PbBi2Po4 (R-3m)

The starting structure is a guess, made by putting other elements into another crystal's structure, with its cell estimated from like compounds, by learned potentials and a fit to DFT's volumes.

Method
We optimised the atoms and lattice with plane-wave r2SCAN+rVV10 in our DFT code, keeping the symmetry. We then ran r2SCAN+rVV10+SOC (our DFT code) and SCAN+rVV10 (VASP) on the result. For comparison we relaxed it with rVV10 (our DFT code).

Computing times, on virtual CPUs of a shared AMD EPYC server
Method | k-points | One run
r2SCAN+rVV10 (our DFT code) | 6×6×6 | 42 s on 2 CPUs
r2SCAN+rVV10 (VASP) | 6×6×6 | not given
rVV10 (our DFT code) | 6×6×6 | 55 s on 1 CPU
r2SCAN+rVV10+SOC (our DFT code) | 6×6×6 | 78 s on 4 CPUs
SCAN+rVV10 (VASP) | 6×6×6 | not given
HISS (our DFT code) | 4×4×4 | 48 s on 6 CPUs
HSE06 (our DFT code) | 4×4×4 | 52 s on 6 CPUs
One run is the wall time to compute the 7-atom cell from scratch, at fixed geometry with those k-points, plus any analysis of its bands, orbitals and charges, which differs between methods. Semilocal runs correct the energies, forces and stresses of HISS (our DFT code) and HSE06 (our DFT code) for a coarse k-mesh, and a single run's time leaves them out.

Spin-orbit coupling splits the 6p bands of Po by 2 eV or more, so the gaps, masses and densities of states of a method without it are rough. SCAN+rVV10 is the meta-GGA SCAN with nonlocal correlation for dispersion forces. SCAN+rVV10 typically makes a semiconductor's gap 0.8 eV too narrow.

Structure
The crystal is trigonal (R-3m). Its primitive cell in POSCAR format:
PbBi2Po4
1.0
-4.5443 0 0
-2.2721 -3.9355 0
-2.2721 1.3118 14.3268
Pb Bi Po
1 2 4
Direct
0 0 0
0.1454 0.4273 0.2819
0.8546 0.5727 0.7181
0.7305 0.1348 0.4043
0.2695 0.8652 0.5957
0.4256 0.2872 0.8616
0.5744 0.7128 0.1384

Properties
Property | Method and value
Band gap (eV) | r2SCAN+rVV10 gives 0.20, rVV10 gives 0.00, r2SCAN+rVV10+SOC gives 0.00, SCAN+rVV10 gives 0.00
Formation energy (eV/atom) | r2SCAN+rVV10 gives −0.209, rVV10 gives −0.166
Volume per atom (Å³) | r2SCAN+rVV10 gives 36.60, rVV10 gives 38.25
Bulk modulus (GPa) | rVV10 gives 37
Shear modulus (GPa) | rVV10 gives 20
Highest TO phonon at Γ (cm⁻¹) | rVV10 gives 111

The r2SCAN+rVV10 gap is so narrow that the bands may be crossed or inverted.

Stability
At 0 K, rVV10 finds no imaginary vibration at the zone centre.